Relaxed structures from a DFT study of In on Ga's site in GaAl7N8 (Cm)

They can include metastable forms and reference structures, such as a clean host or a free molecule. Learned potentials proposed many of the starting structures, and made any amorphous part.

A periodic cell (Al28Ga3InN32), relaxed in r2SCAN:
64
Lattice="-5.0094 -6.2314 -5.3961 5.0094 -6.2314 5.3961 -5.0098 -6.2314 5.3975" pbc="T T T"
Al -4.997 -7.818 -2.671
Al -7.517 -9.352 -1.802
N -4.371 -9.369 -1.822
Al -2.479 -9.357 -1.797
N -4.414 -6.234 -1.809
Al -2.508 -6.235 -1.803
Al -2.478 -3.113 -1.795
Al -4.996 -12.466 0.006
Ga -5.015 -9.355 -0.007
N -1.894 -9.356 0.006
N -6.957 -9.341 -0.005
Al -4.99 -6.234 -0.003
N -1.952 -6.234 -0.001
N -1.891 -3.111 0.007
Al -7.478 -10.892 0.922
N -4.418 -10.931 0.935
Al -2.531 -10.895 0.914
N -4.386 -7.774 0.894
Al -2.496 -7.797 0.9
N 0.623 -7.803 0.918
Al -2.496 -4.67 0.9
N 0.625 -4.667 0.918
N 0.672 -10.766 0.989
N 0.668 -1.705 0.99
N -6.892 -14.022 2.72
Al -5.002 -14.022 2.717
N -1.892 -14.03 2.699
N -6.893 -10.91 2.721
Al -5.003 -10.911 2.714
N -1.893 -10.905 2.701
Al 0.012 -10.882 2.723
Al -4.996 -7.8 2.664
N -1.883 -7.81 2.691
Al 0.009 -7.799 2.694
N -1.882 -4.659 2.691
Al 0.009 -4.671 2.693
N -4.327 -6.235 3.417
N -4.413 -15.589 3.601
N -4.371 -12.466 3.561
Al -2.476 -12.468 3.598
N -4.412 -9.345 3.598
Al -2.507 -9.349 3.593
N 0.639 -9.333 3.573
Al -2.452 -6.234 3.565
N 0.566 -6.235 3.586
Al 2.463 -6.235 3.576
Al -4.994 -15.556 5.411
Ga -5.01 -12.466 5.393
N -1.886 -12.466 5.398
Al -4.991 -9.378 5.408
N -1.944 -9.36 5.389
Ga -0.002 -9.346 5.39
In -4.998 -6.235 5.389
N -1.914 -6.238 5.398
N 2.916 -6.235 5.393
Al -2.496 -14.016 6.297
Al -2.495 -10.916 6.296
N 0.624 -10.927 6.292
Al -2.472 -7.813 6.319
N 0.588 -7.769 6.333
Al 2.475 -7.807 6.311
N -1.891 -14.015 8.096
N -1.891 -10.917 8.095
Al 0.013 -10.901 8.061

A periodic cell (Al28Ga3InN32, charge +2), relaxed in r2SCAN:
64
Lattice="-5.0094 -6.2314 -5.3961 5.0094 -6.2314 5.3961 -5.0098 -6.2314 5.3975" pbc="T T T"
Al -4.998 -7.807 -2.67
Al -7.516 -9.381 -1.839
N -4.379 -9.363 -1.804
Al -2.458 -9.385 -1.806
Al -2.513 -6.271 -1.785
N -4.416 -6.232 -1.791
Al -2.481 -3.104 -1.783
N -6.957 -12.471 0.016
Ga -4.994 -9.352 -0.002
N -1.875 -9.411 0.013
N -7.001 -9.328 -0.013
N -1.966 -6.254 0.006
Al -4.994 -6.238 0.011
Ga -0.01 -6.182 -0.003
N -1.896 -3.136 0
Al -2.485 -10.979 0.87
Al -7.455 -10.883 0.933
N -4.431 -10.945 0.919
N -4.391 -7.79 0.904
Al -2.481 -7.823 0.898
N 0.625 -7.723 0.907
Al -2.497 -4.674 0.89
N 0.619 -4.628 0.92
N 0.627 -10.663 1.04
N 0.645 -1.663 0.986
N -6.908 -14.04 2.72
Al -5.002 -14.021 2.702
N -1.897 -14.047 2.72
N -6.92 -10.929 2.736
Al -4.974 -10.908 2.713
N -1.889 -10.913 2.663
Al -4.999 -7.799 2.696
N -1.888 -7.817 2.678
Al 0.021 -7.795 2.686
N -1.888 -4.685 2.682
Al 0.015 -4.678 2.69
Al 0.046 -10.861 2.794
N -4.34 -6.224 3.447
Al 2.471 -6.251 3.542
N -4.412 -15.578 3.59
N -4.385 -12.457 3.557
Al -2.465 -12.481 3.583
N -4.41 -9.357 3.591
Al -2.497 -9.341 3.585
N 0.637 -9.302 3.631
Al -2.452 -6.249 3.552
N 0.544 -6.238 3.574
N 2.931 -6.32 5.343
Al -4.953 -15.476 5.382
N -1.888 -12.472 5.374
N -1.961 -9.376 5.384
Al -5.004 -9.348 5.402
Ga -0.006 -9.338 5.424
Al 0.029 -6.252 5.38
In -4.921 -18.578 5.454
Al -2.502 -13.982 6.308
Al -2.505 -10.935 6.284
N 0.616 -10.933 6.292
Al -2.481 -7.845 6.322
N 0.568 -7.764 6.338
Al 2.49 -7.839 6.308
N -1.893 -14.041 8.078
N -1.892 -10.916 8.073
Al 0.01 -10.901 8.057

A periodic cell (Al28Ga3InN32, charge +2), relaxed in r2SCAN:
64
Lattice="-5.0094 -6.2314 -5.3961 5.0094 -6.2314 5.3961 -5.0098 -6.2314 5.3975" pbc="T T T"
Al -4.992 -7.817 -2.667
Al -7.508 -9.353 -1.807
N -4.38 -9.371 -1.82
Al -2.47 -9.359 -1.793
N -4.413 -6.235 -1.81
Al -2.499 -6.236 -1.803
Al -2.471 -3.11 -1.793
N -6.927 -12.466 0.005
N -2.121 -12.466 0.004
Ga -5.003 -9.355 -0.007
N -1.892 -9.356 0.007
N -6.967 -9.343 -0.001
Al -4.987 -6.235 -0.009
N -1.961 -6.236 0.003
N -1.892 -3.114 0.008
Al -7.469 -10.899 0.922
N -4.426 -10.934 0.931
Al -2.525 -10.879 0.922
N -4.393 -7.774 0.89
Al -2.487 -7.802 0.899
N 0.621 -7.8 0.916
Al -2.488 -4.669 0.899
N 0.621 -4.669 0.917
N 0.662 -10.758 0.99
N 0.662 -1.71 0.99
N -6.902 -14.025 2.719
Al -4.995 -14.023 2.715
N -1.898 -14.028 2.703
N -6.902 -10.908 2.721
Al -4.994 -10.909 2.716
N -1.898 -10.904 2.704
Al 0.019 -10.884 2.73
Al -4.992 -7.804 2.661
N -1.891 -7.807 2.693
Al 0.016 -7.795 2.691
N -1.891 -4.664 2.693
Al 0.015 -4.675 2.691
N -4.335 -6.235 3.412
N -4.415 -15.588 3.597
N -4.382 -12.466 3.564
Al -2.47 -12.466 3.599
N -4.415 -9.344 3.598
Al -2.499 -9.349 3.591
N 0.63 -9.329 3.576
Al -2.445 -6.236 3.572
N 0.565 -6.235 3.59
Al 2.471 -6.234 3.566
Al -4.987 -15.548 5.402
Ga -5.005 -12.466 5.394
N -1.888 -12.467 5.397
Al -4.989 -9.384 5.403
N -1.956 -9.358 5.396
Ga 0.005 -9.346 5.389
In -4.997 -6.234 5.388
Al 0.008 -6.235 5.399
Al -2.486 -14.009 6.298
Al -2.487 -10.924 6.298
N 0.618 -10.927 6.286
Al -2.46 -7.803 6.317
N 0.583 -7.767 6.327
Al 2.483 -7.821 6.317
N -1.897 -14.016 8.097
N -1.897 -10.916 8.096
Al 0.017 -10.897 8.056

A periodic cell (Al28Ga3InN32, charge -2), relaxed in r2SCAN:
64
Lattice="-5.0094 -6.2314 -5.3961 5.0094 -6.2314 5.3961 -5.0098 -6.2314 5.3975" pbc="T T T"
Al -4.975 -7.791 -2.702
N -4.365 -9.353 -1.822
Al -2.477 -9.351 -1.789
N -4.411 -6.221 -1.791
Al -2.508 -6.219 -1.784
Al -2.475 -3.091 -1.789
N -6.798 -12.452 0.009
Al -4.765 -12.454 0.011
In -0.08 -12.426 -0.012
N -6.934 -9.308 -0.025
Ga -5.011 -9.312 -0.006
N -1.892 -9.349 0.016
Al -4.995 -6.221 0.005
N -1.948 -6.221 0.017
N -1.892 -3.091 0.019
Al -7.385 -10.888 0.924
Al -2.566 -10.904 0.905
Al -2.502 -7.789 0.911
N 0.623 -7.806 0.887
N -4.387 -7.742 0.898
Al -2.503 -4.655 0.913
N 0.622 -4.634 0.887
N -4.483 -10.81 1.005
N 0.812 -10.7 1.043
N 0.78 -1.713 1.021
N -1.887 -14.013 2.692
N -1.882 -10.891 2.697
Al 0.04 -10.878 2.697
Al -4.971 -7.754 2.696
N -1.866 -7.827 2.68
Al 0.008 -7.804 2.66
N -1.87 -4.616 2.682
Al 0.004 -4.637 2.659
N -6.89 -14.004 2.762
Al -5.015 -14.033 2.759
N -6.876 -10.9 2.768
Al -5.004 -10.874 2.754
N -4.19 -6.225 3.361
N 0.495 -6.219 3.449
N -4.404 -15.592 3.621
Al -2.504 -15.566 3.593
N -4.361 -12.454 3.565
Al -2.466 -12.453 3.585
N -4.403 -9.314 3.619
Al -2.504 -9.338 3.59
N 0.645 -9.317 3.585
Al -2.363 -6.222 3.586
Al 2.422 -6.223 3.578
Al -4.976 -15.608 5.423
Ga -5.006 -12.453 5.399
N -1.892 -12.452 5.394
N -1.938 -9.362 5.374
Ga -0.013 -9.365 5.394
Al -4.977 -9.3 5.42
N 2.194 -6.236 5.384
Al -2.5 -14.014 6.292
Al -2.502 -10.893 6.292
N 0.62 -10.932 6.298
Al -2.395 -7.778 6.314
Al 2.416 -7.79 6.31
N 0.509 -7.868 6.408
N -1.886 -13.999 8.086
N -1.892 -10.907 8.086
Al 0.034 -10.923 8.098

A periodic cell (Al28Ga3InN32, charge -1, atomic moments summing to 0.6 μB), relaxed in r2SCAN:
64
Lattice="-5.0094 -6.2314 -5.3961 5.0094 -6.2314 5.3961 -5.0098 -6.2314 5.3975" pbc="T T T"
Al -4.987 -7.801 -2.674
N -4.366 -9.357 -1.811
Al -2.476 -9.345 -1.791
N -4.414 -6.221 -1.792
Al -2.51 -6.22 -1.791
Al -2.475 -3.095 -1.791
N -6.874 -12.453 0.006
Al -4.922 -12.452 0.01
N -2.32 -12.448 0.023
N -6.953 -9.327 -0.009
Ga -5.019 -9.332 -0.003
N -1.897 -9.34 0.016
Al -4.993 -6.221 0.009
N -1.955 -6.221 0.008
Ga -0.001 -6.222 0.001
N -1.898 -3.101 0.016
Al -7.461 -10.887 0.924
Al -2.562 -10.868 0.929
N -4.393 -7.761 0.899
Al -2.502 -7.781 0.911
N 0.621 -7.798 0.906
Al -2.502 -4.659 0.911
N 0.621 -4.644 0.906
N -4.45 -10.887 0.961
N 0.707 -10.747 1.011
N 0.716 -1.705 1.021
N -6.888 -14.004 2.74
Al -5.006 -14.012 2.732
N -1.889 -14.016 2.706
N -6.891 -10.899 2.737
Al -5.008 -10.891 2.732
N -1.889 -10.888 2.707
Al 0.022 -10.874 2.719
Al -4.988 -7.77 2.688
N -1.862 -7.811 2.688
Al 0.019 -7.794 2.684
N -1.862 -4.629 2.687
Al 0.018 -4.649 2.683
N -4.227 -6.216 3.334
N -4.405 -15.572 3.604
Al -2.503 -15.571 3.596
N -4.367 -12.451 3.565
Al -2.473 -12.452 3.597
N -4.405 -9.332 3.604
Al -2.503 -9.333 3.596
N 0.644 -9.319 3.581
Al -2.399 -6.22 3.566
N 0.556 -6.221 3.553
Al 2.461 -6.221 3.585
Al -4.989 -15.576 5.412
N -1.89 -12.452 5.4
Al -4.99 -9.327 5.412
N -1.941 -9.347 5.386
Ga -0.008 -9.341 5.391
Al -2.5 -14.01 6.293
Al -2.5 -10.894 6.294
N 0.617 -10.912 6.293
Al -2.447 -7.788 6.323
Al 2.45 -7.801 6.323
N 0.561 -7.786 6.355
N -1.895 -14.002 8.087
N -1.894 -10.902 8.089
Al 0.022 -10.898 8.079
In -0.048 -12.463 10.737

A periodic cell (Al56Ga7InN64), relaxed in r2SCAN:
128
Lattice="-10.0192 -6.2314 0.0014 10.0192 -6.2314 -0.0014 -0.0004 -6.2314 10.7936" pbc="T T T"
N -1.905 -9.349 0.005
Al 0.006 -9.313 0.011
N -6.935 -6.233 0.004
Al -5.016 -6.231 0.003
N 3.11 -6.232 0
Al 5.019 -6.231 0.003
Al 0.006 -3.151 0.011
N -1.905 -3.115 0.005
Al -2.541 -10.889 0.918
Al 2.534 -10.883 0.923
Al -7.486 -7.813 0.925
N -4.401 -7.754 0.924
Al -2.506 -7.792 0.908
N 0.616 -7.799 0.926
Al 2.51 -7.782 0.906
N 5.596 -7.769 0.933
Al 7.477 -7.807 0.916
N -4.401 -4.708 0.923
Al -2.506 -4.672 0.908
N 0.617 -4.665 0.927
Al 2.511 -4.682 0.906
N 5.597 -4.694 0.932
N 0.664 -10.749 0.998
N 0.664 -1.715 0.997
N -1.9 -10.903 2.701
Al 0.003 -10.88 2.73
N 3.126 -10.908 2.714
N -6.893 -7.787 2.716
Al -4.999 -7.787 2.709
N -1.899 -7.795 2.701
Al 0.004 -7.789 2.703
N 3.103 -7.787 2.706
Al 4.999 -7.79 2.708
N 8.12 -7.794 2.699
Al -4.999 -4.676 2.708
N -1.899 -4.669 2.701
Al 0.005 -4.675 2.704
N 3.103 -4.677 2.706
Al 4.999 -4.673 2.708
Al 0.004 -1.584 2.731
Al -2.492 -12.464 3.597
N 0.592 -12.463 3.595
Al 2.501 -12.464 3.594
Al -7.499 -9.348 3.605
N -4.416 -9.348 3.601
Al -2.514 -9.348 3.596
N 0.625 -9.335 3.581
Al 2.52 -9.348 3.604
N 5.603 -9.347 3.6
Al 7.505 -9.348 3.594
N -4.375 -6.232 3.565
Al -2.481 -6.232 3.6
N 0.588 -6.233 3.599
Al 2.49 -6.232 3.596
N 5.63 -6.232 3.559
N 0.625 -3.129 3.582
N -1.902 -12.463 5.398
Al 0.004 -12.463 5.398
N 3.051 -12.463 5.396
Ga 5.005 -12.463 5.396
N 3.11 -9.351 5.401
N -6.909 -9.344 5.402
Al -5.005 -9.348 5.4
N -1.961 -9.348 5.397
Ga -0.008 -9.349 5.399
Al 5.015 -9.346 5.398
N 8.058 -9.347 5.395
Ga 10.012 -9.346 5.398
N -1.902 -6.232 5.403
Al 0.006 -6.231 5.396
N 3.052 -6.232 5.396
Ga 5.005 -6.231 5.396
Al -2.501 -14.017 6.303
N 0.61 -13.987 6.321
Al 2.504 -14.024 6.303
Al -7.509 -10.898 6.302
N -4.392 -10.873 6.32
Al -2.501 -10.909 6.303
N 0.61 -10.939 6.321
Al 2.504 -10.903 6.303
N 5.622 -10.872 6.319
Al 7.514 -10.909 6.302
N -4.398 -7.822 6.32
Al -2.505 -7.786 6.304
N 0.618 -7.766 6.3
Al 2.51 -7.796 6.3
N 5.627 -7.821 6.318
N 0.617 -4.696 6.299
N -1.898 -14.017 8.099
Al 0.003 -14.019 8.099
N 3.104 -14.028 8.095
N -6.892 -10.892 8.092
Al -4.998 -10.899 8.097
N -1.898 -10.91 8.099
Al 0.003 -10.909 8.099
N 3.103 -10.9 8.095
Al 5 -10.9 8.093
N 8.121 -10.914 8.097
Al -5.019 -7.795 8.094
N -1.898 -7.782 8.098
Al 0.004 -7.797 8.064
N 3.128 -7.805 8.091
Al 5.021 -7.796 8.095
Al 0.004 -4.666 8.063
N 0.68 -6.232 8.813
Al -2.483 -15.582 8.994
N 0.588 -15.583 8.996
Al 2.496 -15.58 8.989
Al -7.468 -12.464 8.964
N -4.422 -12.463 8.997
Al -2.516 -12.464 8.992
N 0.624 -12.464 8.958
Al 2.523 -12.464 8.994
N 5.571 -12.463 8.979
Al 7.463 -12.464 8.972
N 5.642 -9.351 8.955
N -4.378 -9.344 8.956
Al -2.484 -9.345 8.994
N 0.587 -9.344 8.996
Al 2.496 -9.347 8.989
N 3.06 -15.571 10.785
N -1.964 -12.464 10.792
Ga -0.008 -12.463 10.792
N 7.907 -12.464 10.79
N 3.061 -9.356 10.784
Ga -5.015 -9.349 10.788
Ga 5.005 -9.346 10.786
In 0.002 -6.231 10.792

A periodic cell (Al28Ga3InN32), relaxed in HSE06:
64
Lattice="-5.0094 -6.2314 -5.3961 5.0094 -6.2314 5.3961 -5.0098 -6.2314 5.3975" pbc="T T T"
Al -4.996 -7.819 -2.67
Al -7.516 -9.352 -1.803
N -4.372 -9.37 -1.821
Al -2.477 -9.358 -1.796
N -4.413 -6.235 -1.808
Al -2.508 -6.235 -1.802
Al -2.477 -3.112 -1.795
Al -5 -12.466 0.006
Ga -5.012 -9.355 -0.007
N -1.893 -9.357 0.007
N -6.953 -9.341 -0.007
Al -4.991 -6.235 -0.004
N -1.951 -6.235 -0.001
N -1.893 -3.112 0.007
Al -7.477 -10.889 0.923
N -4.422 -10.931 0.934
Al -2.534 -10.894 0.915
N -4.386 -7.775 0.893
Al -2.494 -7.798 0.9
N 0.624 -7.801 0.916
Al -2.495 -4.671 0.9
N 0.624 -4.669 0.916
N 0.671 -10.762 0.991
N 0.67 -1.708 0.991
N -6.893 -14.023 2.722
Al -5.001 -14.022 2.716
N -1.893 -14.029 2.699
N -6.893 -10.91 2.722
Al -5.002 -10.91 2.716
N -1.893 -10.904 2.7
Al 0.013 -10.882 2.725
Al -4.996 -7.8 2.664
N -1.883 -7.809 2.691
Al 0.01 -7.798 2.692
N -1.883 -4.66 2.691
Al 0.01 -4.673 2.693
N -4.326 -6.235 3.415
N -4.412 -15.589 3.6
N -4.373 -12.466 3.563
Al -2.475 -12.467 3.596
N -4.412 -9.344 3.599
Al -2.506 -9.349 3.593
N 0.638 -9.332 3.575
Al -2.45 -6.234 3.567
N 0.565 -6.235 3.587
Al 2.462 -6.235 3.575
Al -4.993 -15.554 5.409
Ga -5.01 -12.466 5.392
N -1.888 -12.466 5.397
Al -4.992 -9.379 5.408
N -1.943 -9.36 5.39
Ga -0.002 -9.346 5.39
In -5.001 -6.235 5.389
N -1.916 -6.235 5.4
N 2.912 -6.235 5.394
Al -2.494 -14.015 6.296
Al -2.494 -10.917 6.296
N 0.623 -10.927 6.29
Al -2.468 -7.812 6.32
N 0.587 -7.77 6.33
Al 2.474 -7.808 6.311
N -1.892 -14.015 8.095
N -1.892 -10.918 8.095
Al 0.013 -10.901 8.06

A periodic cell (Al28Ga3InN32, charge -2), relaxed in HSE06:
64
Lattice="-5.0094 -6.2314 -5.3961 5.0094 -6.2314 5.3961 -5.0098 -6.2314 5.3975" pbc="T T T"
Al -4.974 -7.789 -2.706
N -4.366 -9.35 -1.821
Al -2.476 -9.351 -1.789
N -4.411 -6.22 -1.792
Al -2.508 -6.22 -1.783
Al -2.475 -3.091 -1.789
N -6.804 -12.452 0.009
Al -4.766 -12.456 0.011
In -0.082 -12.429 -0.017
N -6.935 -9.309 -0.025
Ga -5.012 -9.31 -0.007
N -1.896 -9.35 0.016
Al -4.997 -6.222 0.005
N -1.947 -6.221 0.017
N -1.894 -3.09 0.017
Al -7.384 -10.888 0.924
Al -2.566 -10.905 0.904
Al -2.5 -7.789 0.912
N 0.622 -7.804 0.884
N -4.387 -7.742 0.899
Al -2.502 -4.654 0.912
N 0.621 -4.633 0.884
N -4.486 -10.809 1.006
N 0.81 -10.706 1.037
N 0.784 -1.708 1.017
N -1.887 -14.013 2.694
N -1.885 -10.893 2.695
Al 0.038 -10.879 2.695
Al -4.971 -7.752 2.697
N -1.866 -7.828 2.681
Al 0.01 -7.804 2.66
N -1.868 -4.615 2.681
Al 0.007 -4.637 2.659
N -6.889 -14.005 2.764
Al -5.013 -14.035 2.76
N -6.879 -10.9 2.768
Al -5.005 -10.873 2.755
N -4.185 -6.225 3.365
N 0.499 -6.219 3.449
N -4.403 -15.594 3.624
Al -2.502 -15.565 3.592
N -4.363 -12.454 3.567
Al -2.465 -12.453 3.585
N -4.403 -9.312 3.621
Al -2.503 -9.34 3.589
N 0.642 -9.319 3.585
Al -2.357 -6.222 3.585
Al 2.428 -6.222 3.582
Al -4.979 -15.607 5.424
Ga -5.006 -12.451 5.399
N -1.895 -12.452 5.395
N -1.936 -9.362 5.373
Ga -0.013 -9.367 5.394
Al -4.979 -9.298 5.42
N 2.181 -6.235 5.387
Al -2.5 -14.014 6.292
Al -2.502 -10.892 6.292
N 0.62 -10.933 6.298
Al -2.389 -7.779 6.316
Al 2.421 -7.787 6.31
N 0.511 -7.872 6.41
N -1.888 -14.001 8.086
N -1.892 -10.904 8.085
Al 0.035 -10.925 8.1

A periodic cell (Al28Ga3InN32, charge -1, net moment 1 μB), relaxed in HSE06:
64
Lattice="-5.0094 -6.2314 -5.3961 5.0094 -6.2314 5.3961 -5.0098 -6.2314 5.3975" pbc="T T T"
Al -4.986 -7.799 -2.67
N -4.367 -9.354 -1.809
Al -2.475 -9.345 -1.788
N -4.414 -6.221 -1.79
Al -2.512 -6.221 -1.788
Al -2.475 -3.096 -1.79
N -6.872 -12.454 0.005
Al -4.917 -12.45 0.014
N -2.32 -12.443 0.045
N -6.96 -9.33 -0.007
Ga -5.025 -9.33 -0.001
N -1.9 -9.34 0.017
Al -4.995 -6.221 0.011
N -1.953 -6.221 0.011
Ga -0.001 -6.22 0
N -1.902 -3.101 0.016
Al -7.467 -10.893 0.921
Al -2.566 -10.863 0.937
N -4.396 -7.762 0.9
Al -2.502 -7.781 0.915
N 0.62 -7.8 0.901
Al -2.5 -4.659 0.914
N 0.622 -4.641 0.902
N -4.454 -10.882 0.963
N 0.69 -10.775 0.996
N 0.71 -1.689 1.019
N -6.89 -14.004 2.741
Al -5.007 -14.015 2.732
N -1.889 -14.016 2.71
N -6.898 -10.901 2.736
Al -5.012 -10.888 2.734
N -1.89 -10.888 2.71
Al 0.021 -10.879 2.716
Al -4.99 -7.765 2.694
N -1.854 -7.814 2.689
Al 0.026 -7.792 2.682
N -1.851 -4.625 2.687
Al 0.028 -4.648 2.683
N -4.203 -6.211 3.314
N -4.405 -15.575 3.605
Al -2.502 -15.572 3.596
N -4.371 -12.451 3.565
Al -2.473 -12.451 3.597
N -4.404 -9.331 3.605
Al -2.502 -9.332 3.597
N 0.643 -9.323 3.575
Al -2.383 -6.218 3.561
N 0.563 -6.221 3.557
Al 2.475 -6.222 3.597
Al -4.994 -15.579 5.411
N -1.893 -12.452 5.4
Al -4.994 -9.32 5.411
N -1.943 -9.345 5.388
Ga -0.009 -9.34 5.386
Al -2.5 -14.009 6.293
Al -2.498 -10.895 6.295
N 0.616 -10.908 6.287
Al -2.446 -7.785 6.323
Al 2.451 -7.802 6.328
N 0.561 -7.789 6.356
N -1.901 -14.005 8.085
N -1.895 -10.899 8.09
Al 0.024 -10.899 8.075
In -0.056 -12.476 10.709

A periodic cell (Al28Ga3InN32), relaxed in DD-RSH-CAM:
64
Lattice="-5.0094 -6.2314 -5.3961 5.0094 -6.2314 5.3961 -5.0098 -6.2314 5.3975" pbc="T T T"
Al -4.995 -7.82 -2.671
Al -7.516 -9.352 -1.803
N -4.371 -9.37 -1.823
Al -2.477 -9.358 -1.797
N -4.413 -6.234 -1.809
Al -2.508 -6.235 -1.802
Al -2.477 -3.112 -1.795
Al -5 -12.466 0.007
Ga -5.011 -9.355 -0.006
N -1.895 -9.357 0.007
N -6.954 -9.341 -0.006
Al -4.991 -6.235 -0.004
N -1.952 -6.235 -0.001
N -1.894 -3.112 0.008
Al -7.478 -10.888 0.923
N -4.421 -10.933 0.935
Al -2.534 -10.896 0.915
N -4.386 -7.773 0.895
Al -2.495 -7.797 0.9
N 0.624 -7.803 0.917
Al -2.495 -4.672 0.9
N 0.624 -4.667 0.918
N 0.671 -10.76 0.992
N 0.67 -1.71 0.992
N -6.893 -14.023 2.721
Al -5.001 -14.022 2.715
N -1.893 -14.029 2.699
N -6.893 -10.909 2.721
Al -5.002 -10.911 2.715
N -1.893 -10.904 2.7
Al 0.014 -10.881 2.725
Al -4.995 -7.799 2.664
N -1.883 -7.809 2.691
Al 0.01 -7.798 2.692
N -1.883 -4.66 2.691
Al 0.01 -4.672 2.693
N -4.325 -6.235 3.413
N -4.412 -15.589 3.6
N -4.372 -12.466 3.561
Al -2.475 -12.467 3.595
N -4.412 -9.344 3.599
Al -2.506 -9.349 3.593
N 0.638 -9.332 3.573
Al -2.451 -6.234 3.566
N 0.566 -6.235 3.587
Al 2.462 -6.235 3.577
Al -4.993 -15.554 5.41
Ga -5.008 -12.466 5.392
N -1.889 -12.466 5.397
Al -4.992 -9.379 5.409
N -1.944 -9.36 5.39
Ga -0.001 -9.346 5.39
In -4.999 -6.234 5.39
N -1.918 -6.235 5.401
N 2.911 -6.235 5.393
Al -2.495 -14.016 6.296
Al -2.495 -10.916 6.297
N 0.623 -10.929 6.291
Al -2.47 -7.814 6.32
N 0.587 -7.768 6.331
Al 2.474 -7.806 6.311
N -1.892 -14.015 8.095
N -1.892 -10.918 8.095
Al 0.014 -10.902 8.06

A periodic cell (Al28Ga3InN32, charge -1, net moment 1 μB), relaxed in DD-RSH-CAM:
64
Lattice="-5.0094 -6.2314 -5.3961 5.0094 -6.2314 5.3961 -5.0098 -6.2314 5.3975" pbc="T T T"
Al -4.985 -7.801 -2.67
N -4.367 -9.354 -1.811
Al -2.475 -9.345 -1.789
N -4.413 -6.221 -1.79
Al -2.51 -6.221 -1.788
Al -2.475 -3.096 -1.791
N -6.877 -12.454 0.005
Al -4.92 -12.45 0.015
N -2.306 -12.443 0.044
N -6.961 -9.33 -0.008
Ga -5.023 -9.331 0
N -1.902 -9.34 0.017
Al -4.995 -6.221 0.01
N -1.954 -6.221 0.011
Ga 0.001 -6.219 0
N -1.904 -3.102 0.016
Al -7.47 -10.891 0.922
Al -2.565 -10.865 0.936
N -4.396 -7.76 0.902
Al -2.503 -7.78 0.915
N 0.62 -7.801 0.903
Al -2.501 -4.66 0.913
N 0.622 -4.639 0.904
N -4.451 -10.885 0.963
N 0.687 -10.774 0.996
N 0.708 -1.69 1.02
N -6.89 -14.004 2.74
Al -5.006 -14.014 2.73
N -1.889 -14.016 2.71
N -6.897 -10.9 2.735
Al -5.011 -10.889 2.731
N -1.89 -10.887 2.71
Al 0.022 -10.878 2.716
Al -4.99 -7.765 2.695
N -1.854 -7.812 2.689
Al 0.026 -7.791 2.683
N -1.852 -4.626 2.687
Al 0.027 -4.649 2.684
N -4.206 -6.211 3.318
N -4.405 -15.574 3.604
Al -2.502 -15.572 3.596
N -4.371 -12.451 3.563
Al -2.473 -12.451 3.595
N -4.403 -9.332 3.605
Al -2.501 -9.332 3.597
N 0.642 -9.322 3.573
Al -2.387 -6.218 3.56
N 0.565 -6.221 3.559
Al 2.476 -6.222 3.598
Al -4.994 -15.578 5.412
N -1.894 -12.452 5.399
Al -4.994 -9.321 5.412
N -1.944 -9.345 5.388
Ga -0.007 -9.339 5.388
Al -2.502 -14.009 6.293
Al -2.499 -10.894 6.295
N 0.616 -10.91 6.288
Al -2.449 -7.787 6.324
Al 2.452 -7.8 6.327
N 0.564 -7.785 6.355
N -1.902 -14.006 8.084
N -1.896 -10.899 8.089
Al 0.024 -10.9 8.074
In -0.05 -12.477 10.711

A periodic cell (Al28Ga3InN32, charge -2), relaxed in DD-RSH-CAM:
64
Lattice="-5.0094 -6.2314 -5.3961 5.0094 -6.2314 5.3961 -5.0098 -6.2314 5.3975" pbc="T T T"
Al -4.974 -7.791 -2.706
N -4.367 -9.351 -1.822
Al -2.477 -9.351 -1.79
N -4.409 -6.22 -1.792
Al -2.506 -6.22 -1.782
Al -2.476 -3.091 -1.789
N -6.808 -12.452 0.01
Al -4.761 -12.456 0.013
In -0.066 -12.43 -0.016
N -6.935 -9.309 -0.024
Ga -5.011 -9.31 -0.005
N -1.897 -9.349 0.016
Al -4.996 -6.221 0.005
N -1.948 -6.221 0.017
N -1.896 -3.091 0.018
Al -7.387 -10.886 0.925
Al -2.569 -10.906 0.904
Al -2.501 -7.788 0.912
N 0.622 -7.805 0.886
N -4.388 -7.74 0.9
Al -2.502 -4.655 0.912
N 0.621 -4.632 0.886
N -4.485 -10.811 1.008
N 0.809 -10.705 1.038
N 0.784 -1.711 1.019
N -1.888 -14.013 2.695
N -1.886 -10.893 2.696
Al 0.039 -10.878 2.695
Al -4.971 -7.751 2.697
N -1.865 -7.827 2.681
Al 0.009 -7.803 2.659
N -1.868 -4.616 2.681
Al 0.007 -4.638 2.659
N -6.888 -14.005 2.763
Al -5.013 -14.035 2.758
N -6.878 -10.9 2.768
Al -5.005 -10.872 2.754
N -4.185 -6.225 3.363
N 0.499 -6.219 3.448
N -4.402 -15.594 3.624
Al -2.501 -15.566 3.593
N -4.363 -12.454 3.565
Al -2.466 -12.453 3.584
N -4.402 -9.312 3.621
Al -2.502 -9.34 3.59
N 0.642 -9.318 3.583
Al -2.359 -6.222 3.583
Al 2.426 -6.222 3.583
Al -4.978 -15.606 5.425
Ga -5.005 -12.451 5.399
N -1.895 -12.452 5.395
N -1.936 -9.362 5.373
Ga -0.011 -9.367 5.395
Al -4.979 -9.3 5.421
N 2.181 -6.234 5.386
Al -2.501 -14.014 6.292
Al -2.503 -10.892 6.292
N 0.619 -10.935 6.299
Al -2.391 -7.781 6.317
Al 2.419 -7.785 6.309
N 0.513 -7.87 6.411
N -1.889 -14.001 8.085
N -1.893 -10.904 8.084
Al 0.035 -10.926 8.099
